Relaxed structures: amorphous SiO2/HfO2 with an oxide layer of 50% Ga and 50% Ge

Each slab has the added oxide between SiO2 below and HfO2 above. Learned potentials melted, quenched and relaxed it. DFT then relaxed only its middle, for up to 12 steps.

A slab (Ga4Ge4Hf24O110Si24), relaxed in r2SCAN:
166
Lattice="10.5 0 0 0 10.5 0 0 0 29" pbc="T T F"
O 9.98 6.447 5.236
O 8.835 9.25 5.256
O 1.002 4.284 5.582
O 8.344 1.584 5.663
Si 9.176 7.733 5.874
O 4.013 0.08 6.037
O 3.7 4.014 5.999
O 8.813 4.104 5.977
O 5.351 8.254 6.03
O 2.123 1.965 6.102
Si 10.143 5.045 6.076
O 7.734 7.048 6.066
Si 8.335 0.041 6.185
O 6.27 3.27 6.247
Si 2.203 3.553 6.407
Si 7.845 2.907 6.498
O 1.362 9.98 6.461
O 6.756 10.362 6.524
O 5.545 5.747 6.617
Si 2.582 0.539 6.689
Si 6.294 7.138 6.747
Si 5.262 9.753 6.653
Si 5.084 4.227 6.815
O 10.095 8.07 7.171
O 9.394 0.018 7.44
Si 0.196 9.522 7.526
O 10.331 5.324 7.678
O 1.98 3.914 7.995
O 7.871 2.614 8.113
O 4.989 9.603 8.24
O 2.798 0.661 8.289
O 6.611 7.559 8.294
O 4.756 4.007 8.385
Si 0.583 4.335 8.725
O 10.26 2.956 8.898
O 0.914 9.46 8.975
O 3.935 7.453 9.115
Si 5.341 8.279 9.104
Si 8.799 2.633 9.425
Si 2.013 0.039 9.572
O 1.374 6.962 9.709
Si 4.966 4.553 9.91
O 6.314 5.502 10.083
Si 2.936 6.796 10.214
O 8.958 1.248 10.253
O 0.596 4.765 10.279
O 9.011 6.37 10.276
O 8.29 3.841 10.352
O 3.593 5.31 10.355
O 1.153 1.089 10.471
O 3.157 9.918 10.528
Si 0.124 6.287 10.568
O 5.552 8.713 10.656
Si 7.807 5.319 10.757
O 5.149 3.324 10.926
O 5.408 0.768 11.016
Si 10.213 0.822 11.202
Si 4.603 9.894 11.264
O 10.172 9.781 11.637
O 2.854 7.447 11.714
Si 5.712 2.127 11.829
O 0.339 6.677 12.123
O 7.206 2.329 12.299
O 7.69 5.451 12.354
O 10.101 1.803 12.55
Si 1.758 7.098 12.883
O 4.352 9.74 12.879
O 4.729 2.023 13.19
Ga 10.116 9.003 13.244
Ga 8.458 2.192 13.624
O 2.449 5.857 13.634
O 2.112 0.825 13.732
Ge 3.809 0.583 13.845
O 1.188 8.319 13.792
O 8.513 9.486 13.848
Ga 0.829 2.036 14.006
Si 7.651 5.163 13.952
O 8.774 3.969 14.284
O 6.307 4.362 14.365
O 7.242 1.194 14.717
O 0.96 3.717 14.721
O 7.854 6.587 14.688
Ge 2.347 4.774 14.99
O 9.845 1.853 15.1
Hf 5.398 2.829 15.131
Si 7.801 10.198 15.13
O 3.668 3.683 15.207
O 4.498 0.794 15.424
O 6.473 9.362 15.669
Ga 6.759 7.543 15.778
Ge 9.707 3.482 16.027
O 5.506 6.392 16.302
O 8.896 10.126 16.306
O 2.041 5.701 16.368
O 9.64 5.172 16.471
O 8.306 2.747 16.999
O 5.749 2.441 17.057
Hf 5.232 0.438 17.397
O 0.243 2.691 17.425
Hf 9.246 0.949 17.71
O 7.431 7.646 17.702
O 3.42 9.714 17.669
O 0.275 7.558 17.841
O 3.518 1.629 17.943
O 0.65 0.049 17.961
Hf 9.084 6.275 18.009
O 7.199 0.636 18.139
Hf 1.806 6.125 18.232
Hf 5.719 6.125 18.204
O 3.744 6.835 18.265
Ge 2.273 0.46 18.476
O 7.546 5 18.502
Hf 7.049 2.988 18.686
O 5.168 4.318 18.748
O 10.447 5.222 19.045
O 2.28 4.36 19.071
O 5.462 9.7 19.071
Hf 0.374 3.338 19.32
O 9.109 10.005 19.321
Hf 3.806 3.071 19.376
Hf 3.795 8.512 19.356
Hf 0.292 8.846 19.388
Hf 7.364 8.977 19.364
O 9.019 2.337 19.575
O 1.915 1.934 19.787
O 5.536 2.022 19.818
O 5.687 7.375 19.839
O 8.989 7.497 19.815
O 2.164 9.821 19.842
O 1.918 7.379 19.878
O 0.273 3.288 21.46
O 3.771 3.287 21.464
O 7.276 3.291 21.466
O 0.277 8.537 21.473
O 3.786 8.541 21.471
O 7.282 8.542 21.476
O 0.278 0.763 21.655
O 3.777 0.764 21.661
O 7.278 0.768 21.667
O 0.278 6.016 21.659
O 3.777 6.017 21.658
O 7.277 6.018 21.666
Hf 2.026 1.882 21.945
Hf 9.029 1.883 21.948
Hf 5.526 1.883 21.952
Hf 2.028 7.133 21.953
Hf 5.529 7.134 21.958
Hf 9.029 7.136 21.958
Hf 0.275 4.546 23.043
Hf 3.774 4.547 23.045
Hf 7.276 4.548 23.05
Hf 0.279 9.801 23.051
Hf 3.779 9.799 23.052
Hf 7.279 9.8 23.057
O 2.024 3.257 23.414
O 5.525 3.257 23.419
O 9.026 3.259 23.417
O 2.031 8.508 23.422
O 5.529 8.51 23.427
O 9.029 8.509 23.43
O 5.526 0.45 23.481
O 2.026 0.45 23.476
O 9.032 0.451 23.478
O 2.026 5.697 23.474
O 5.523 5.697 23.481
O 9.028 5.698 23.478

A slab (Ga4Ge4Hf24O110Si24), relaxed in r2SCAN:
166
Lattice="10.5 0 0 0 10.5 0 0 0 29" pbc="T T F"
O 6.786 10.088 5.303
O 1.712 0.873 5.431
O 9.535 0.22 5.508
O 4.285 0.281 5.496
O 4.627 8.132 5.562
O 4.343 5.45 5.81
O 7.779 2.079 5.862
O 3.583 2.873 5.855
O 2.183 6.984 5.877
Si 5.308 9.598 5.913
Si 8.001 0.454 6.041
Si 3.167 1.306 6.064
Si 0.483 0.132 6.243
O 9.868 6.897 6.187
Si 3.774 6.914 6.274
O 8.024 4.979 6.454
O 0.832 9.074 6.516
Si 4.42 4.039 6.637
Si 0.841 7.464 6.665
Si 7.532 3.424 6.786
O 5.934 3.531 6.844
Si 8.569 6.41 7.076
O 7.524 7.674 7.318
O 5.565 9.463 7.51
O 7.997 10.326 7.57
O 0.487 0.898 7.689
O 3.092 1.121 7.669
O 3.866 6.94 7.918
O 8.294 2.97 8.137
Si 7.041 9.083 8.072
O 3.903 4.361 8.152
O 1.005 6.893 8.189
Si 1.804 0.98 8.634
O 9.058 6.115 8.587
Si 3.947 5.738 9.025
Si 10.31 6.74 9.393
O 6.742 1.381 9.524
O 2.08 10.085 9.468
Si 7.711 2.666 9.617
O 5.491 5.987 9.608
O 1.796 2.202 9.658
O 6.961 9.255 9.693
O 10.044 8.209 10.042
O 4.641 10.375 10.03
O 6.8 3.845 10.226
Si 6.205 0.086 10.303
O 3.017 5.582 10.33
O 8.997 2.469 10.546
Si 3.209 10.008 10.639
O 10.288 5.723 10.7
Si 6.315 5.265 10.813
O 9.796 0.151 11.008
Si 2.172 2.119 11.235
O 7.659 6.008 11.392
Si 9.819 9.079 11.419
O 3.322 3.192 11.535
O 3.334 8.616 11.466
Si 9.788 1.616 11.646
O 2.783 0.688 11.681
Si 3.526 4.786 11.686
O 6.425 0.411 11.887
O 0.741 2.305 11.942
O 5.117 5.068 11.944
Si 9.167 5.594 11.927
O 8.462 8.688 12.179
O 0.579 8.969 12.406
O 8.892 4.129 12.579
Ga 2.149 8.311 12.731
O 2.52 5.22 12.846
O 9.165 1.697 13.168
O 9.978 6.288 13.179
Ge 5.981 0.989 13.453
O 6.276 2.723 13.76
Si 9.34 3.19 13.831
Ga 7.928 8.767 13.886
Hf 1.044 5.461 14.083
O 4.458 0.675 14.226
O 6.926 7.191 14.156
O 2.021 7.35 14.209
O 0.274 3.671 14.387
O 6.778 10.18 14.453
O 9.353 9.17 14.934
O 8.368 3.328 15.123
Si 6.765 3.231 15.248
Ge 5.873 6.725 15.414
O 4.211 6.286 15.472
O 3.593 8.907 15.583
Hf 5.074 10.057 15.776
O 6.448 4.837 15.935
Ge 2.747 7.362 15.886
O 1.636 5.703 16.074
Ge 10.455 9.723 16.063
O 0.554 0.863 16.272
O 6.234 2.099 16.264
O 1.165 8.419 16.382
O 6.034 8.183 16.514
O 4.752 0.366 17.582
O 9.896 9.416 17.747
O 2.595 3.293 17.781
Ga 1.395 4.935 17.757
O 2.88 7.213 17.773
O 7.9 6.809 17.936
Hf 1.283 1.658 17.965
O 7.924 3.135 17.973
Hf 6.901 4.943 18.034
O 7.323 10.21 18.138
O 2.141 10.287 18.227
Hf 6.377 1.603 18.265
O 0.195 3.614 18.31
Ga 6.655 8.364 18.297
Hf 1.198 8.429 18.447
O 5.485 3.558 18.537
O 0.424 6.38 18.61
O 5.542 6.113 18.844
O 10.236 1.276 19.208
O 5.054 8.671 19.264
Hf 8.957 10.16 19.418
Hf 3.829 10.328 19.387
Hf 9.176 3.053 19.473
Hf 3.76 3.22 19.467
Hf 3.908 6.903 19.473
Hf 9.175 6.866 19.51
O 5.01 1.458 19.793
O 8.194 4.978 19.839
O 2.474 1.637 19.888
O 2.854 5.067 19.871
O 7.764 8.427 19.948
O 10.296 8.559 19.943
O 7.816 1.496 19.96
O 2.601 8.513 20.013
O 3.764 3.273 21.606
O 9.015 3.269 21.602
O 3.764 6.771 21.605
O 9.014 6.768 21.603
O 3.764 10.27 21.605
O 9.013 10.267 21.604
O 1.236 3.269 21.802
O 6.486 3.268 21.8
O 1.236 6.77 21.8
O 6.485 6.768 21.798
O 1.236 10.271 21.801
O 6.485 10.268 21.799
Hf 2.348 1.52 22.089
Hf 7.598 1.518 22.085
Hf 2.349 5.021 22.089
Hf 7.599 5.018 22.085
Hf 2.35 8.521 22.088
Hf 7.598 8.519 22.086
Hf 5.013 3.268 23.19
Hf 10.261 3.268 23.189
Hf 5.012 6.768 23.189
Hf 10.261 6.768 23.189
Hf 5.012 10.268 23.19
Hf 10.262 10.267 23.19
O 0.907 1.518 23.613
O 3.715 1.522 23.563
O 6.157 1.518 23.612
O 8.964 1.521 23.561
O 0.905 5.019 23.611
O 3.715 5.025 23.565
O 6.157 5.017 23.611
O 8.965 5.02 23.562
O 0.907 8.519 23.613
O 3.715 8.521 23.564
O 6.158 8.518 23.609
O 8.964 8.519 23.561

A slab (Ga4Ge4Hf24O110Si24), relaxed in r2SCAN:
166
Lattice="10.5 0 0 0 10.5 0 0 0 29" pbc="T T F"
O 10.209 9.089 5.463
O 5.078 9.391 5.528
O 7.659 10.104 5.453
O 9.969 1.146 5.55
O 5.818 1.536 5.568
O 4.571 6.675 5.644
O 2.568 8.235 5.663
O 1.618 2.688 5.813
Si 6.171 0 6.029
O 4.926 4.071 6.015
Si 9.177 10.267 5.983
O 2.42 5.132 6.054
Si 4.148 8.184 6.117
O 7.561 3.459 6.202
Si 1.2 8.951 6.177
O 1.77 10.483 6.189
Si 0.911 1.338 6.319
Si 6.017 2.934 6.407
Si 4.015 5.354 6.432
Si 1.333 4.062 6.648
O 10.188 4.301 6.655
Si 8.727 3.839 7.292
O 0.701 8.116 7.481
O 9.097 10.41 7.623
O 6.209 0.022 7.659
O 4.386 8.223 7.74
O 0.667 1.459 7.919
O 5.759 2.565 7.978
O 4.184 5.686 8.041
O 1.819 3.884 8.169
O 8.077 5.046 8.153
O 8.884 2.545 8.265
Si 9.695 1.157 8.509
Si 5.887 1.155 8.769
Si 4.749 7.035 8.8
O 6.361 6.863 9.01
Si 0.97 7.788 9.016
O 4.315 0.699 9.101
O 1.505 6.28 9.095
Si 1.698 4.765 9.5
Si 7.291 5.582 9.47
O 9.951 7.801 9.531
O 1.964 8.753 9.845
O 9.615 0.692 10.127
O 6.633 4.245 10.114
O 3.937 7.321 10.131
O 6.58 1.629 10.166
Si 3.424 0.994 10.397
O 1.956 1.63 10.411
O 0.486 4.212 10.392
O 3.064 4.584 10.367
O 8.18 6.248 10.659
Si 9.262 7.403 10.9
O 4.344 2.29 11.032
Si 3.212 8.488 11.045
Si 6.102 3.057 11.086
Ga 0.858 2.729 11.327
O 3.441 10.166 11.324
O 8.753 8.852 11.448
Si 9.439 10.329 11.541
Si 3.679 3.74 11.553
O 10.353 6.802 11.931
O 5.104 4.213 12.051
O 4.68 8.199 12.11
O 2.147 8.141 12.302
O 0.407 10.28 12.266
O 6.95 2.646 12.445
O 9.857 2.812 12.374
O 8.404 0.479 12.649
O 2.469 3.272 12.563
O 5.678 0.347 12.706
Si 7.014 1.164 13.04
Ge 4.864 9.408 13.262
Si 0.344 6.475 13.406
Ge 1.493 9.358 13.366
O 1.722 5.72 13.685
Ge 9.735 3.731 13.812
O 9.677 5.458 14.019
Ga 2.149 4.056 14.199
O 0.391 7.95 14.214
O 3.327 9.481 14.265
O 6.894 1.313 14.739
O 0.667 3.018 14.662
O 5.802 9.085 14.791
O 0.963 10.36 14.834
O 8.683 3.103 15.045
O 3.288 3.939 15.542
Ga 0.134 1.427 15.57
Si 7.227 2.718 15.595
O 6.189 3.935 15.61
O 9.211 0.166 15.794
Hf 10.481 8.938 16.022
Hf 7.297 9.901 16.125
Hf 4.151 8.754 16.165
O 3.963 6.703 16.279
O 8.624 8.247 16.379
Hf 4.634 4.8 16.508
O 1.913 8.23 16.742
O 2.896 0.039 16.772
O 5.488 0.068 17.015
O 7.39 2.155 17.106
O 6.167 8.267 17.123
O 0.621 2.072 17.189
Ga 4.108 1.213 17.424
O 4.433 2.947 17.765
O 0.689 5.92 17.935
O 0.233 9.719 17.892
O 8.004 6.005 17.996
Hf 2.465 6.789 18.059
Ge 7.606 7.713 18.103
O 7.751 9.727 18.243
O 3.915 8.553 18.33
O 3.926 5.321 18.472
Hf 2.248 9.798 18.591
Hf 0.398 2.559 19.017
Hf 7.585 2.562 19.014
Hf 5.614 9.66 19.005
O 9.267 3.878 19.14
Hf 9.659 5.879 19.115
O 3.875 0.534 19.174
O 9.17 1.323 19.315
O 9.134 7.853 19.309
Hf 9.515 9.871 19.385
Hf 4.136 3.669 19.558
O 1.895 3.884 19.59
O 6.245 3.995 19.593
O 1.707 7.947 19.56
O 6.525 7.93 19.629
O 1.216 0.755 19.671
O 6.526 0.946 19.676
O 0.002 2.555 21.249
O 5.253 2.558 21.253
O 0.007 6.058 21.252
O 5.256 6.056 21.253
O 0.005 9.56 21.252
O 5.256 9.559 21.254
O 7.781 2.556 21.449
O 2.534 6.055 21.45
O 7.784 6.057 21.447
O 2.533 9.557 21.45
O 2.531 2.557 21.451
O 7.782 9.557 21.456
Hf 1.42 0.806 21.735
Hf 6.67 0.806 21.739
Hf 1.42 4.307 21.736
Hf 6.669 4.306 21.736
Hf 1.422 7.806 21.736
Hf 6.671 7.806 21.738
Hf 4.005 2.556 22.84
Hf 9.257 2.555 22.837
Hf 4.008 6.055 22.839
Hf 9.256 6.055 22.837
Hf 4.007 9.557 22.839
Hf 9.26 9.555 22.84
O 0.055 0.807 23.209
O 5.303 0.808 23.211
O 0.052 4.306 23.207
O 5.303 4.305 23.209
O 0.054 7.808 23.208
O 5.304 7.805 23.21
O 2.862 0.807 23.262
O 8.114 0.808 23.264
O 2.861 4.307 23.265
O 8.112 4.306 23.26
O 2.863 7.807 23.261
O 8.113 7.804 23.264

A slab (Ga4Ge4Hf24O110Si24), relaxed in r2SCAN:
166
Lattice="10.5 0 0 0 10.5 0 0 0 29" pbc="T T F"
O 7.376 3.233 5.014
O 6.539 0.26 5.423
Si 7.037 1.801 5.8
O 9.09 5.178 5.915
O 6.461 5.6 5.969
Si 7.638 4.477 6.056
O 8.537 1.467 6.327
O 4.227 7.091 6.428
O 10.352 9.984 6.384
O 5.668 2.308 6.54
O 6.605 8.215 6.487
O 0.634 2.072 6.608
O 10.481 7.232 6.643
Si 6.073 9.755 6.639
Si 5.798 6.813 6.798
O 4.453 9.65 6.776
Si 9.944 0.983 6.914
O 2.06 8.692 6.91
O 3.15 3.108 7.005
O 0.946 4.693 7.016
Si 10.15 5.696 7.04
Si 3.575 8.362 7.246
Si 0.469 8.68 7.16
Si 1.544 3.213 7.346
O 7.687 3.846 7.553
Si 4.573 2.698 7.665
O 6.627 10.364 8.055
O 5.784 6.479 8.405
O 9.738 0.863 8.515
O 9.519 5.755 8.533
O 4.537 1.378 8.621
O 5.279 3.87 8.58
O 0.088 8.867 8.742
O 3.736 7.984 8.835
O 1.504 2.949 8.933
Si 6.876 3.673 8.938
Si 5.978 0.838 9.187
O 6.98 2.114 9.416
Si 10.464 10.302 9.495
Si 4.792 7.011 9.625
O 1.433 0.404 9.806
O 7.486 4.697 9.993
Si 8.848 5.6 10.019
Si 1.843 1.927 10.18
O 3.858 5.955 10.464
O 5.574 0.217 10.597
O 8.369 6.98 10.749
O 5.809 7.741 10.665
O 3.325 1.815 10.827
O 9.593 10.167 10.808
O 9.887 4.791 10.928
O 0.867 2.526 11.309
Si 4.424 0.858 11.564
Si 7.144 7.687 11.587
Si 0.406 3.971 11.864
Si 3.255 5.436 11.904
O 1.685 4.981 11.964
O 7.619 9.167 12.085
O 3.732 10.092 12.238
Si 8.896 10.169 12.239
O 4.03 4.076 12.307
O 5.269 1.828 12.599
O 8.571 1.202 12.737
O 6.755 6.871 12.946
O 3.541 6.545 13.03
Si 5.138 3.333 13.175
O 10.098 3.49 13.197
O 6.438 4.301 13.209
O 9.968 9.579 13.327
Si 9.165 2.304 13.829
Ga 3.466 9.639 13.916
Si 6.669 5.685 14.037
O 2.127 8.384 14.265
O 8.053 2.976 14.746
O 4.656 3.095 14.745
O 3.192 0.618 14.896
O 9.983 1.374 14.93
Hf 3.728 6.932 14.947
O 4.819 8.729 14.935
O 7.986 5.827 14.994
Ge 9.79 10.152 14.975
O 5.398 5.76 15.111
O 8.453 9.194 15.54
Ge 4.491 1.499 15.55
O 2.819 5.27 15.791
O 6.046 0.734 15.93
Ge 1.428 8.393 15.913
O 0.154 7.116 16
O 0.554 9.866 16.185
O 10.33 4.198 16.285
Hf 8.534 7.339 16.314
Ga 5.765 9.405 16.415
Hf 8.393 3.928 16.472
Ga 1.113 5.404 16.555
Hf 4.493 4.266 16.749
O 2.842 7.82 16.681
O 6.346 3.296 16.916
O 6.64 7.881 16.942
O 3.805 2.219 16.989
O 8.152 5.658 17.542
O 8.556 2.6 18.019
Hf 6.643 1.594 18.127
O 5.273 5.57 18.108
O 5.31 10.271 18.074
O 8.447 0.137 18.189
O 3.21 4.158 18.322
O 1.143 5.999 18.281
O 8.821 7.812 18.527
Hf 10.171 1.396 18.589
O 1.541 0.382 18.697
Hf 6.857 6.64 18.742
Hf 2.979 2.064 18.956
O 0.985 2.898 18.958
O 5.276 2.575 19.219
Ga 10.439 7.095 19.164
O 6.613 8.376 19.843
O 3.216 8.617 19.801
O 0.269 8.791 19.827
Hf 1.638 4.693 19.898
Hf 8.39 9.605 19.873
Hf 4.751 4.487 19.955
Hf 4.981 9.583 19.962
Ge 1.834 9.661 20.04
O 6.767 0.454 20.222
O 9.858 0.717 20.338
O 3.345 0.544 20.371
O 6.524 5.603 20.36
O 3.256 5.815 20.404
O 10.416 5.799 20.425
O 3.104 3.226 20.538
O 1.482 4.615 22.026
O 4.976 4.616 22.024
O 8.479 4.62 22.02
O 1.477 9.866 22.022
O 4.985 9.867 22.02
O 8.476 9.868 22.023
O 1.478 1.891 22.222
O 4.982 1.891 22.216
O 8.48 1.896 22.207
O 1.482 7.141 22.218
O 4.979 7.143 22.214
O 8.479 7.144 22.215
Hf 3.229 0.778 22.505
Hf 6.732 0.776 22.505
Hf 10.227 0.778 22.506
Hf 3.23 6.026 22.51
Hf 6.728 6.028 22.505
Hf 10.229 6.029 22.505
Hf 1.479 3.364 23.61
Hf 4.981 3.361 23.607
Hf 8.479 3.362 23.602
Hf 1.48 8.612 23.605
Hf 4.981 8.612 23.605
Hf 8.478 8.613 23.606
O 3.231 2.213 24.033
O 6.734 2.211 24.03
O 10.225 2.214 24.033
O 3.229 4.654 23.984
O 6.728 4.653 23.975
O 10.228 4.656 23.977
O 3.231 7.465 24.033
O 6.728 7.462 24.032
O 10.229 7.464 24.031
O 3.23 9.905 23.974
O 6.729 9.905 23.981
O 10.224 9.905 23.978

A slab (Ga4Ge4Hf24O110Si24), relaxed in r2SCAN:
166
Lattice="10.5 0 0 0 10.5 0 0 0 29" pbc="T T F"
O 6.931 1.698 5.25
O 6.355 4.455 5.479
O 7.755 9.486 5.474
O 8.863 3.273 5.599
O 6.727 7.056 5.749
O 9.401 7.14 5.837
Si 7.271 3.165 5.894
Si 6.895 0.259 6.051
O 0.881 2.665 6.087
Si 8.002 7.991 6.136
O 5.298 10.439 6.053
O 4.234 6.1 6.164
Si 5.842 5.8 6.295
O 1.516 6.285 6.303
O 3.029 1.208 6.671
Si 10.006 3.238 6.736
O 3.01 3.944 6.694
Si 10.464 6.344 6.843
Si 2.876 5.554 6.888
Si 2.219 2.569 7.006
O 10.113 4.796 7.182
Si 4.367 0.51 7.257
O 7.133 3.147 7.507
O 7.339 0.576 7.61
O 8.03 8.326 7.72
O 6.109 5.636 7.882
O 9.803 2.257 8.054
O 5.075 1.674 8.159
O 4.183 9.731 8.219
O 10.271 7.116 8.267
Si 6.678 1.872 8.377
O 2.779 5.827 8.487
O 1.797 2.549 8.585
Si 8.895 7.682 8.925
Si 0.413 2.178 9.297
Si 6.248 6.541 9.269
O 5.437 7.976 9.405
Si 3.994 8.8 9.547
O 7.844 6.646 9.563
O 0.793 0.751 9.976
O 6.915 1.779 9.97
Si 2.503 6.083 10.026
O 3.013 7.609 10.118
O 9.398 8.702 10.059
O 0.049 3.268 10.43
O 5.721 5.671 10.477
O 3.272 9.957 10.476
O 0.978 5.935 10.614
O 3.303 4.889 10.778
Si 1.865 0.081 11.031
O 5.414 3.318 11.399
Si 4.805 4.79 11.398
Si 6.289 1.977 11.469
Ge 0.382 4.572 11.532
Si 9.809 9.147 11.56
O 0.924 9.423 11.709
O 9.06 0.063 11.792
O 2.491 1.275 11.983
O 5.198 0.903 12.088
O 7.575 2.067 12.455
O 9.288 8.021 12.619
O 9.567 4.614 12.654
O 7.3 6.106 12.763
Si 3.807 1.13 12.948
Si 8.874 1.174 12.949
O 1.555 4.298 12.92
O 4.563 5.232 12.926
O 10.207 2.009 13.232
Si 7.958 7.432 13.391
O 6.924 8.687 13.556
O 4.06 2.522 13.866
Ga 7.962 4.838 13.935
O 3.355 10.414 13.935
Ga 0.103 3.537 14.071
Hf 3.216 4.483 14.055
O 8.561 0.432 14.344
O 6.731 3.724 14.753
Ge 7.21 9.921 14.768
O 8.332 6.743 14.86
O 5.971 0.621 14.968
O 9.442 4.394 15.207
O 3.207 6.117 15.158
O 1.632 3.304 15.29
Hf 5.582 2.41 15.519
Si 2.991 10.22 15.518
O 0.625 6.993 15.712
Ga 9.587 6.113 15.991
O 1.457 9.923 15.972
O 3.388 1.264 16.09
O 7.669 9.115 16.189
O 4.047 9.226 16.194
Si 2.63 2.653 16.365
O 3.93 3.697 16.363
Ge 2.145 6.614 16.393
O 5.837 2.459 17.592
O 2 5.301 17.611
O 2.501 7.755 17.718
O 9.476 0.186 17.767
O 1.947 2.56 17.824
O 9.46 5.496 17.786
O 9.603 8.139 17.894
Hf 0.691 9.531 17.852
O 6.437 4.921 18.039
O 6.03 7.867 18.025
O 6.018 10.412 17.953
O 9.255 3.073 18.121
Hf 7.792 9.339 18.107
Ga 4.762 3.954 18.22
Hf 4.392 9.242 18.173
O 2.583 10.252 18.242
Hf 0.558 4.116 18.393
Ge 7.94 4.207 18.677
O 4.236 5.517 19.145
Hf 5.971 1.353 19.384
Hf 9.461 1.392 19.414
Hf 6.057 6.584 19.441
Hf 2.524 1.291 19.503
Hf 2.49 6.631 19.461
Hf 9.589 6.896 19.456
O 0.673 0.324 19.582
O 7.772 0.331 19.678
O 4.218 2.826 19.695
O 4.322 0.267 19.793
O 0.713 5.514 19.793
O 7.975 5.548 19.849
O 0.852 8.075 19.819
O 0.706 2.833 19.936
O 7.535 2.898 19.866
O 4.162 7.946 19.88
O 7.817 8.056 19.866
O 5.995 6.938 21.55
O 2.494 1.687 21.555
O 5.997 1.688 21.554
O 9.492 1.681 21.552
O 2.488 6.936 21.553
O 9.498 6.931 21.551
O 2.495 4.212 21.743
O 5.994 4.214 21.741
O 9.494 4.207 21.747
O 2.494 9.462 21.744
O 5.994 9.464 21.742
O 9.496 9.459 21.744
Hf 0.744 3.093 22.035
Hf 4.244 3.097 22.036
Hf 7.743 3.094 22.037
Hf 0.744 8.342 22.037
Hf 4.243 8.348 22.033
Hf 7.743 8.345 22.031
Hf 2.494 0.429 23.136
Hf 5.995 0.43 23.135
Hf 9.494 0.427 23.135
Hf 2.494 5.68 23.135
Hf 5.994 5.681 23.132
Hf 9.494 5.679 23.135
O 0.742 1.719 23.507
O 4.244 1.721 23.506
O 7.745 1.721 23.511
O 0.741 6.97 23.512
O 4.242 6.972 23.503
O 7.743 6.972 23.503
O 0.745 4.528 23.561
O 4.245 4.531 23.561
O 7.741 4.531 23.561
O 0.745 9.778 23.563
O 4.245 9.78 23.563
O 7.743 9.779 23.558
